Relaxed structures: Cmcm Nb2B3(111) on Im-3m V(110)

2 cells of Nb2B3(111) on 14 of V(110), with [10-1] along [2-2-1]; the film is strained by +0.7% and −2.1% in the plane and +0.2% along its normal. The learned potential PET-MAD placed the film on the substrate, for up to three pairs of terminations. DFT then relaxed up to 6 Å on each side of the interface, with the rest of the substrate held and the rest of the film rigid, and the same atoms of each slab alone.

The strained slab of Cmcm Nb2B3(111) alone (72 B and 48 Nb atoms), relaxed in r2SCAN+rVV10:
120
Lattice="-8.5993 2.4322 0 -1.7199 -9.729 0 0 0 26.88" pbc="T T F"
B -3.112 -9.127 6.949
B -7.412 -7.911 6.949
B -2.639 -7.519 7.145
B -6.939 -6.303 7.145
Nb -5.035 -7.715 7.16
Nb -9.334 -6.499 7.16
B -2.781 -0.189 7.58
B -7.081 1.027 7.58
B -3.242 -1.827 7.751
B -7.542 -0.61 7.751
Nb -0.841 -1.541 7.896
Nb -5.14 -0.325 7.896
B -3.374 -6.243 8.032
B -7.674 -5.027 8.032
Nb -5.353 -5.075 8.411
Nb -9.653 -3.859 8.411
B -4.615 -2.595 8.492
B -8.915 -1.379 8.492
Nb -2.668 -3.909 8.62
Nb -6.968 -2.693 8.62
B -3.535 0.895 9.148
B -7.835 2.111 9.148
Nb -2.871 -8.589 9.299
Nb -7.17 -7.372 9.299
B -4.758 -7.116 9.361
B -9.057 -5.9 9.361
B -1.089 -2.748 9.924
B -5.389 -1.532 9.924
Nb -2.999 -1.264 10.079
B -0.584 -1.02 10.147
Nb -7.298 -0.048 10.079
B -4.884 0.196 10.147
B -5.544 -6.028 10.557
Nb -3.179 -5.925 10.64
B -9.844 -4.812 10.557
Nb -7.478 -4.708 10.64
Nb -4.787 -3.577 10.852
B -2.42 -3.476 10.937
Nb -9.087 -2.361 10.852
B -6.72 -2.26 10.937
B -1.377 0.005 11.4
B -5.676 1.222 11.4
Nb -4.994 -8.258 11.499
Nb -9.294 -7.042 11.499
B -2.579 -8.003 11.611
B -6.879 -6.786 11.611
B -3.208 -2.396 12.191
B -7.508 -1.18 12.191
Nb -0.81 -2.14 12.31
Nb -5.11 -0.924 12.31
B -2.697 -0.682 12.416
B -6.997 0.534 12.416
B -3.363 -6.934 12.831
B -7.663 -5.718 12.831
Nb -5.298 -5.604 12.915
Nb -9.598 -4.388 12.915
Nb -2.602 -4.464 13.131
Nb -6.902 -3.248 13.131
B -4.537 -3.134 13.214
B -8.837 -1.918 13.214
B -3.488 0.344 13.64
B -7.787 1.56 13.64
Nb -2.801 -9.156 13.742
Nb -7.101 -7.94 13.742
B -4.689 -7.674 13.851
B -8.988 -6.458 13.851
B -1.019 -3.289 14.456
B -5.318 -2.073 14.456
Nb -2.909 -1.805 14.565
Nb -7.208 -0.589 14.565
B -0.503 -1.577 14.668
B -4.802 -0.361 14.668
B -5.467 -6.613 15.084
B -9.767 -5.397 15.084
Nb -3.1 -6.509 15.168
Nb -7.4 -5.293 15.168
Nb -4.702 -4.144 15.377
Nb -9.002 -2.928 15.377
B -2.339 -4.038 15.466
B -6.638 -2.822 15.466
B -1.29 -0.561 15.913
B -5.59 0.655 15.913
Nb -3.184 0.896 16.018
Nb -7.484 2.112 16.018
B -2.492 -8.575 16.12
B -6.791 -7.359 16.12
B -3.125 -2.974 16.714
B -7.425 -1.757 16.714
Nb -0.713 -2.716 16.802
Nb -5.013 -1.5 16.802
B -2.621 -1.247 16.928
B -6.921 -0.03 16.928
B -3.286 -7.502 17.358
B -7.586 -6.286 17.358
Nb -5.207 -6.16 17.405
Nb -9.506 -4.944 17.405
Nb -2.53 -5.06 17.612
Nb -6.83 -3.844 17.612
B -4.47 -3.728 17.733
B -8.77 -2.511 17.733
Nb -0.988 -0.003 18.216
Nb -5.288 1.213 18.216
B -3.395 -0.244 18.328
B -7.694 0.973 18.328
B -4.598 -8.266 18.512
B -8.898 -7.05 18.512
Nb -2.826 -2.426 18.962
Nb -7.126 -1.21 18.962
B -0.921 -3.833 19.15
B -5.221 -2.617 19.15
B -0.469 -2.154 19.114
B -4.768 -0.938 19.114
B -5.368 -7.072 19.554
Nb -3.023 -7.045 19.643
B -9.668 -5.856 19.554
Nb -7.323 -5.829 19.643
Nb -4.657 -4.716 19.858
B -2.32 -4.662 19.909
Nb -8.957 -3.5 19.858
B -6.619 -3.446 19.909
